Relaxed surfaces of HfZrTi2P2 (I4mm)

Miller indices refer to the conventional cell with roughly a = 3.7 Å, c = 14.4 Å. A slab's termination, or an adsorbate's site, needn't be the most stable one. Unless it was free, the lattice is the bulk crystal's, which may come from another functional.

A (112) slab (5 Hf, 10 P, 10 Ti and 5 Zr atoms), relaxed in r2SCAN with the first 8 atoms held:
30
Lattice="5.2019 0 0 0 7.6609 0 0 0 25.9686" pbc="T T F"
P 0 5.692 11.129
P 0 1.532 12.393
Zr 2.601 2.216 12.64
Ti 1.3 6.998 12.983
Ti 3.901 6.998 12.983
Hf 0 4.139 13.334
P 2.601 4.808 13.576
P 2.601 0.649 14.839
P 0 3.439 7.514
Zr 2.601 3.95 7.896
Ti 1.272 1.192 8.056
Ti 3.93 1.192 8.056
Hf 0 5.914 8.544
P 2.601 6.565 8.543
P 2.601 2.401 9.954
Zr 0 3.108 10.216
Ti 1.307 0.217 10.518
Ti 3.895 0.217 10.518
Hf 2.601 5.036 10.897
Zr 0 1.314 15.077
Ti 1.294 6.119 15.449
Ti 3.908 6.119 15.449
Hf 2.601 3.242 15.747
P 0 3.946 15.991
Zr 2.601 0.422 17.451
P 0 7.426 17.479
Ti 1.315 5.126 17.906
Ti 3.886 5.126 17.906
Hf 0 2.402 18.014
P 2.601 2.919 18.417

A (001) slab (2 Hf, 4 P, 4 Ti and 2 Zr atoms), relaxed in r2SCAN with the first 4 atoms held:
12
Lattice="3.6783 0 0 0 3.6783 0 0 0 27.3676" pbc="T T F"
P 1.839 1.839 11.935
Zr 0 0 12.662
Hf 1.839 1.839 14.706
P 0 0 15.418
Hf 0 0 7.746
P 1.839 1.839 8.222
Ti 1.839 0 10.07
Ti 0 1.839 10.07
Ti 1.839 0 17.275
Ti 0 1.839 17.275
P 0 0 19.099
Zr 1.839 1.839 19.7

A (100) slab (6 Hf, 12 P, 12 Ti and 6 Zr atoms), relaxed in r2SCAN:
36
Lattice="3.6783 0 0 0 14.4118 0 0 0 24.1958" pbc="T T F"
Ti 1.839 2.545 7.395
Ti 1.839 9.795 7.373
P 0 7.911 7.534
P 0 11.671 7.502
Zr 0 5.179 7.604
Hf 0 14.409 7.653
P 1.839 0.742 9.35
Ti 0 2.581 9.298
P 1.839 4.43 9.306
Hf 1.839 7.199 9.319
Ti 0 9.793 9.276
Zr 1.839 12.394 9.322
Ti 1.839 9.791 11.148
Hf 0 0.022 11.194
Ti 1.839 2.586 11.194
Zr 0 5.162 11.176
P 0 7.939 11.157
P 0 11.652 11.165
P 1.839 0.733 13.039
Ti 0 2.585 13.047
P 1.839 4.446 13.031
Hf 1.839 7.228 13.002
Ti 0 9.792 13.002
Zr 1.839 12.368 13.019
P 0 7.948 14.846
Ti 1.839 2.587 14.92
Zr 0 5.188 14.874
Ti 1.839 9.787 14.898
P 0 11.636 14.889
Hf 0 14.405 14.877
Hf 1.839 7.203 16.543
Zr 1.839 12.385 16.591
P 1.839 0.705 16.662
P 1.839 4.465 16.694
Ti 0 2.589 16.823
Ti 0 9.751 16.801

A (103) slab (5 Hf, 10 P, 10 Ti and 5 Zr atoms), relaxed in r2SCAN with the first 12 atoms held:
30
Lattice="3.6783 0 0 -1.8392 9.0757 0 0 0 29.2718" pbc="T T F"
P 0 7.014 12.683
Ti 0 4.416 13.01
P 0 1.823 13.341
Hf 1.839 0.139 14.368
Ti 1.839 3.298 14.471
Zr 1.839 6.474 14.586
P 0 4.778 15.604
Ti 0 2.18 15.931
P 1.839 8.662 16.262
Hf 0 6.979 17.289
Ti 1.839 1.062 17.391
Zr 1.839 4.237 17.506
P 0 6.305 7.619
Ti 1.839 7.829 8.403
Hf 1.839 4.665 8.58
Zr 0 1.931 8.818
P 1.839 0.191 9.681
Ti 0 6.718 10.102
P 0 4.081 10.439
Hf 1.839 2.369 11.422
Ti 1.839 5.532 11.57
Zr 1.839 8.713 11.626
P 0 2.534 18.558
Ti 1.839 8.997 18.849
P 1.839 6.425 19.173
Hf 0 4.796 20.114
Ti 0 7.869 20.323
Zr 1.839 1.976 20.456
P 0 0.213 21.439
Ti 1.839 6.662 21.691

A (1 0 13) slab (10 Hf, 20 P, 20 Ti and 10 Zr atoms), relaxed in r2SCAN with the first 25 atoms held:
60
Lattice="3.6783 0 0 -1.8392 24.9714 0 0 0 27.3722" pbc="T T F"
Ti 1.839 20.433 11.553
Hf 1.839 10.887 11.746
P 0 12.853 11.897
Ti 0 18.672 12.084
P 0 24.493 12.277
Zr 0 1.493 12.442
Ti 1.839 16.911 12.614
Hf 1.839 7.365 12.807
P 0 9.332 12.958
Ti 0 15.151 13.145
P 0 20.971 13.338
Zr 1.839 22.942 13.504
Ti 1.839 13.39 13.676
Hf 1.839 3.843 13.869
P 0 5.81 14.02
Ti 0 11.629 14.207
P 0 17.449 14.4
Zr 1.839 19.42 14.565
Ti 1.839 9.868 14.737
Hf 1.839 0.321 14.93
P 0 2.288 15.081
Ti 0 8.107 15.268
P 0 13.928 15.461
Zr 1.839 15.898 15.626
Ti 1.839 6.346 15.799
Hf 0 0.189 7.715
P 1.839 2.064 7.717
P 0 23.513 8.706
Hf 1.839 21.601 8.81
Ti 1.839 4.409 8.967
Ti 0 2.616 9.428
P 0 19.918 9.777
Hf 1.839 18.003 9.853
Ti 1.839 0.82 10.015
P 1.839 6.656 10.201
Zr 0 8.498 10.432
Ti 1.839 23.996 10.495
P 0 16.386 10.839
Hf 1.839 14.485 10.916
Ti 0 22.215 11.012
P 1.839 3.104 11.21
Zr 0 5.071 11.342
Hf 0 21.727 16.006
P 1.839 23.68 16.178
Ti 0 4.57 16.332
P 0 10.386 16.491
Zr 1.839 12.316 16.52
Ti 1.839 2.797 16.851
Hf 0 18.287 16.958
P 1.839 20.177 17.182
Ti 0 1.009 17.343
P 0 6.864 17.554
Zr 1.839 8.805 17.584
Ti 0 24.17 17.964
Ti 1.839 22.35 18.475
P 0 3.279 18.618
Zr 1.839 5.214 18.615
Ti 0 20.419 18.877
P 1.839 24.774 19.642
Zr 1.839 1.681 19.728

A (113) slab (9 Hf, 18 P, 18 Ti and 9 Zr atoms), relaxed in r2SCAN with the first 18 atoms held:
54
Lattice="5.2019 0 0 2.601 16.3886 0 0 0 24.6639" pbc="T T F"
P 5.202 0.194 10.931
Hf 2.601 11.444 11.107
Ti 3.901 14.324 11.187
Ti 6.502 14.324 11.187
Zr 2.601 0.833 11.277
P 5.202 12.071 11.446
P 5.202 7.769 12.074
Hf 5.202 2.631 12.25
Ti 1.3 5.51 12.33
Ti 3.901 5.51 12.33
Zr 2.601 8.408 12.421
P 2.601 3.257 12.589
P 5.202 15.344 13.218
Hf 5.202 10.206 13.394
Ti 3.901 13.085 13.474
Ti 6.502 13.085 13.474
Zr 2.601 15.983 13.564
P 2.601 10.832 13.733
P 5.202 10.382 7.543
Ti 3.918 8.096 7.755
Ti 6.486 8.096 7.755
Hf 5.202 5.246 7.879
P 2.601 5.806 7.934
Zr 2.601 10.836 7.979
P 2.601 1.48 8.633
Hf 5.202 12.677 8.921
Ti 3.944 15.629 8.877
Ti 6.46 15.629 8.877
P 2.601 13.312 9.044
Zr 5.202 2.034 9.096
P 2.601 9.013 9.795
Hf 2.601 3.887 9.914
Ti 1.298 6.765 10.043
Ti 3.904 6.765 10.043
Zr 5.202 9.663 10.168
P 5.202 4.472 10.325
P 2.601 6.546 14.355
Hf 2.601 1.376 14.494
Ti 1.305 4.255 14.624
Ti 3.897 4.255 14.624
Zr 5.202 7.142 14.755
P 5.202 2.03 14.85
Hf 2.601 9.005 15.528
P 2.601 14.087 15.672
Ti 3.931 11.764 15.782
Ti 6.473 11.764 15.782
Zr 5.202 14.731 15.77
P 5.202 9.558 16.007
Hf 5.202 0.215 16.629
P 5.202 5.183 16.75
Zr 2.601 5.825 16.841
Ti 1.309 2.913 16.909
Ti 3.893 2.913 16.909
P 2.601 0.667 17.09

A (1 1 10) slab (9 Hf, 18 P, 18 Ti and 9 Zr atoms), relaxed in r2SCAN with the first 22 atoms held:
54
Lattice="5.2019 0 0 0 14.8678 0 0 0 28.3392" pbc="T T F"
P 0 8.393 11.905
Zr 0 2.507 12.015
Hf 0 5.773 12.542
P 0 14.747 12.64
Ti 1.3 10.431 12.9
Ti 3.901 10.431 12.9
P 2.601 6.118 13.165
Zr 2.601 0.232 13.276
Hf 2.601 3.498 13.803
P 2.601 12.472 13.9
Ti 1.3 8.156 14.16
Ti 3.901 8.156 14.16
P 0 3.843 14.426
Zr 0 12.824 14.536
Hf 0 1.222 15.064
P 0 10.197 15.161
Ti 1.3 5.881 15.421
Ti 3.901 5.881 15.421
P 2.601 1.568 15.687
Zr 2.601 10.549 15.797
Hf 2.601 13.815 16.324
P 2.601 7.922 16.421
Hf 0 0.154 7.82
P 2.601 0.534 8.104
Hf 2.601 12.854 8.981
Ti 1.28 2.549 9.146
Ti 3.922 2.549 9.146
P 0 12.978 9.391
P 0 4.516 10.158
Hf 0 10.45 10.234
Ti 1.305 0.179 10.379
Ti 3.897 0.179 10.379
P 2.601 10.689 10.614
Zr 2.601 4.722 10.839
P 2.601 2.189 11.39
Hf 2.601 8.109 11.436
Ti 1.303 12.724 11.632
Ti 3.899 12.724 11.632
Ti 1.299 3.591 16.687
Ti 3.903 3.591 16.687
P 0 14.154 16.932
Zr 0 8.24 16.953
Hf 0 11.644 17.46
P 0 5.611 17.691
Ti 1.297 1.277 17.944
Ti 3.905 1.277 17.944
Zr 2.601 5.903 18.167
P 2.601 11.832 18.158
P 2.601 3.328 18.917
Ti 1.315 13.771 19.168
Ti 3.887 13.771 19.168
Zr 0 3.493 19.419
P 0 0.89 20.21
Zr 2.601 1.318 20.57

A (107) slab (6 Hf, 12 P, 12 Ti and 6 Zr atoms), relaxed in r2SCAN with the first 15 atoms held:
36
Lattice="3.6783 0 0 -1.8392 14.7536 0 0 0 25.604" pbc="T T F"
P 0 5.691 10.748
Ti 1.839 1.57 10.918
P 1.839 12.207 11.093
Hf 0 10.254 11.37
Ti 1.839 14.719 11.816
Zr 1.839 4.441 12.281
P 0 2.481 12.545
Ti 0 13.114 12.714
P 1.839 8.997 12.89
Hf 0 7.044 13.166
Ti 1.839 11.509 13.613
Zr 1.839 1.231 14.078
P 1.839 14.025 14.341
Ti 0 9.904 14.511
P 1.839 5.787 14.686
P 0 3.925 7.561
Hf 1.839 2.095 7.936
Ti 0 6.499 8.271
Zr 1.839 10.813 8.823
P 0 8.956 8.994
Ti 1.839 4.834 9.109
P 0 0.675 9.241
Hf 0 13.413 9.595
Ti 0 3.195 10.074
Zr 1.839 7.655 10.451
Hf 0 3.822 14.971
Ti 1.839 8.283 15.359
Zr 0 12.802 15.867
P 1.839 10.787 16.169
Ti 0 6.643 16.342
P 1.839 2.569 16.453
Hf 0 0.667 16.643
Ti 1.839 4.973 17.239
Zr 0 9.438 17.564
P 1.839 7.584 17.86
Ti 0 3.177 18.052

A (1 0 11) slab (9 Hf, 18 P, 18 Ti and 9 Zr atoms), relaxed in r2SCAN with the first 19 atoms held:
54
Lattice="3.6783 0 0 -1.8392 21.4758 0 0 0 27.2678" pbc="T T F"
Ti 1.839 17.144 11.773
P 0 21.235 12.295
Zr 0 1.735 12.363
Hf 1.839 7.619 12.437
Ti 0 15.412 12.39
P 0 9.59 12.491
Ti 1.839 13.679 13.007
P 0 17.77 13.529
Ti 0 11.946 13.624
Zr 1.839 19.746 13.597
Hf 1.839 4.154 13.671
P 0 6.125 13.725
Ti 1.839 10.214 14.241
P 0 14.305 14.763
Zr 1.839 16.281 14.831
Hf 1.839 0.689 14.905
Ti 0 8.481 14.858
P 0 2.66 14.959
Ti 1.839 6.749 15.475
P 1.839 2.068 7.613
Hf 0 0.193 7.705
Ti 1.839 4.47 8.745
P 0 20.075 8.774
Hf 1.839 18.167 8.981
Ti 0 2.705 9.296
P 1.839 6.765 9.871
Ti 1.839 0.94 9.97
Zr 0 8.62 10.014
P 0 16.534 10.022
Hf 1.839 14.627 10.171
Ti 1.839 20.646 10.539
P 1.839 3.279 11.05
Zr 0 5.246 11.093
Ti 0 18.891 11.144
Hf 1.839 11.024 11.223
P 0 13.049 11.219
P 0 10.829 16.012
Ti 0 5.006 16.096
Zr 1.839 12.853 16.053
Hf 0 18.661 16.155
P 1.839 20.619 16.231
Ti 1.839 3.258 16.703
P 0 7.36 17.202
Zr 1.839 9.297 17.159
Ti 0 1.496 17.282
Hf 0 15.276 17.272
P 1.839 17.177 17.405
Ti 0 21.195 17.99
Zr 1.839 5.762 18.336
P 0 3.826 18.446
Ti 1.839 19.406 18.593
Ti 0 17.499 19.087
P 0 0.405 19.638
Zr 1.839 2.287 19.631

A (118) slab (7 Hf, 14 P, 14 Ti and 7 Zr atoms), relaxed in r2SCAN with the first 16 atoms held:
42
Lattice="5.2019 0 0 2.601 12.6556 0 0 0 26.6481" pbc="T T F"
Zr 5.202 2.945 11.743
Ti 3.901 10.918 11.834
Ti 6.502 10.918 11.834
Hf 5.202 6.247 11.943
P 2.601 6.653 12.528
P 5.202 0.393 12.627
Zr 2.601 0.807 13.224
Ti 3.901 8.78 13.315
Ti 6.502 8.78 13.315
Hf 2.601 4.109 13.424
P 5.202 4.514 14.009
P 5.202 10.91 14.107
Zr 2.601 11.324 14.705
Ti 3.901 6.641 14.796
Ti 6.502 6.641 14.796
Hf 5.202 1.971 14.905
Hf 5.202 0.175 7.804
P 2.601 0.572 8.046
Ti 1.28 2.687 8.886
Ti 3.922 2.687 8.886
Hf 5.202 10.774 9.176
P 2.601 10.938 9.547
P 5.202 4.755 9.697
Ti 1.304 0.453 10.349
Ti 3.898 0.453 10.349
Zr 2.601 5.027 10.35
Hf 2.601 8.471 10.613
P 5.202 8.813 11.023
P 2.601 2.564 11.147
P 2.601 2.369 15.48
P 2.601 8.735 15.601
Zr 5.202 9.129 16.079
Ti 1.303 4.457 16.281
Ti 3.899 4.457 16.281
Hf 5.202 12.584 16.253
P 5.202 0.184 16.926
P 5.202 6.606 17.07
Zr 2.601 6.826 17.524
Ti 1.287 2.22 17.737
Ti 3.915 2.22 17.737
P 2.601 4.306 18.577
Zr 5.202 4.758 18.894

A (109) slab (7 Hf, 14 P, 14 Ti and 7 Zr atoms), relaxed in r2SCAN with the first 16 atoms held:
42
Lattice="3.6783 0 0 -1.8392 18.0529 0 0 0 25.754" pbc="T T F"
Zr 1.839 6.627 10.846
P 0 4.651 10.913
Ti 1.839 16.9 11.406
P 1.839 11.1 11.905
Hf 0 9.129 11.986
Ti 0 15.214 12.14
Zr 1.839 3.254 12.314
P 0 1.278 12.381
Ti 1.839 13.528 12.874
P 1.839 7.727 13.373
Hf 0 5.757 13.454
Ti 0 11.841 13.608
P 1.839 15.958 13.849
Zr 0 17.935 13.782
Ti 1.839 10.155 14.342
P 1.839 4.355 14.841
P 0 3.236 7.561
Hf 1.839 1.371 7.771
Ti 0 5.708 8.53
P 1.839 17.899 8.95
Ti 1.839 3.98 9.2
Hf 0 16.009 9.248
P 0 8.064 9.505
Zr 1.839 9.934 9.509
Ti 0 2.256 9.98
P 1.839 14.464 10.393
Hf 0 12.434 10.539
Ti 1.839 0.546 10.664
Hf 0 2.374 14.928
Ti 0 8.455 15.074
Zr 0 14.608 15.24
P 1.839 12.58 15.34
Ti 1.839 6.752 15.768
P 1.839 0.976 16.278
Hf 1.839 17.121 16.281
Ti 0 5.03 16.576
Zr 0 11.079 16.568
P 1.839 9.154 16.766
Ti 1.839 3.289 17.298
Ti 0 1.422 17.931
Zr 0 7.688 18.05
P 1.839 5.811 18.188

A (1 0 11) slab (9 Hf, 18 P, 18 Ti and 9 Zr atoms), relaxed in r2SCAN with the first 25 atoms held:
54
Lattice="3.6783 0 0 -1.8392 21.4758 0 0 0 28.502" pbc="T T F"
Ti 1.839 17.144 11.773
P 0 21.235 12.295
Zr 0 1.735 12.363
Hf 1.839 7.619 12.437
Ti 0 15.412 12.39
P 0 9.59 12.491
Ti 1.839 13.679 13.007
P 0 17.77 13.529
Ti 0 11.946 13.624
Zr 1.839 19.746 13.597
Hf 1.839 4.154 13.671
P 0 6.125 13.725
Ti 1.839 10.214 14.241
P 0 14.305 14.763
Zr 1.839 16.281 14.831
Hf 1.839 0.689 14.905
Ti 0 8.481 14.858
P 0 2.66 14.959
Ti 1.839 6.749 15.475
P 0 10.839 15.997
Ti 0 5.016 16.092
Zr 1.839 12.816 16.065
Hf 0 18.699 16.139
P 1.839 20.671 16.193
Ti 1.839 3.284 16.709
P 1.839 2.07 7.678
Hf 0 0.266 7.779
P 0 20.085 8.809
Hf 1.839 18.151 8.985
Ti 0 2.894 9.2
Ti 1.839 0.982 9.995
P 0 16.537 10.02
Hf 1.839 14.639 10.202
Ti 1.839 20.632 10.56
P 1.839 3.308 11.051
Zr 0 5.233 11.21
Ti 0 18.879 11.151
P 0 13.064 11.262
Hf 1.839 11.169 11.433
Zr 1.839 9.279 17.131
P 0 7.35 17.205
Ti 0 1.528 17.341
Hf 0 15.292 17.3
P 1.839 17.161 17.394
Ti 0 21.247 17.946
P 0 3.874 18.442
Zr 1.839 5.82 18.373
Ti 1.839 19.467 18.499
Ti 0 17.688 19.147
Zr 1.839 2.265 19.592
Ti 1.839 15.901 19.606
P 0 0.324 19.705
P 1.839 18.278 20.82
Zr 0 20.196 20.839
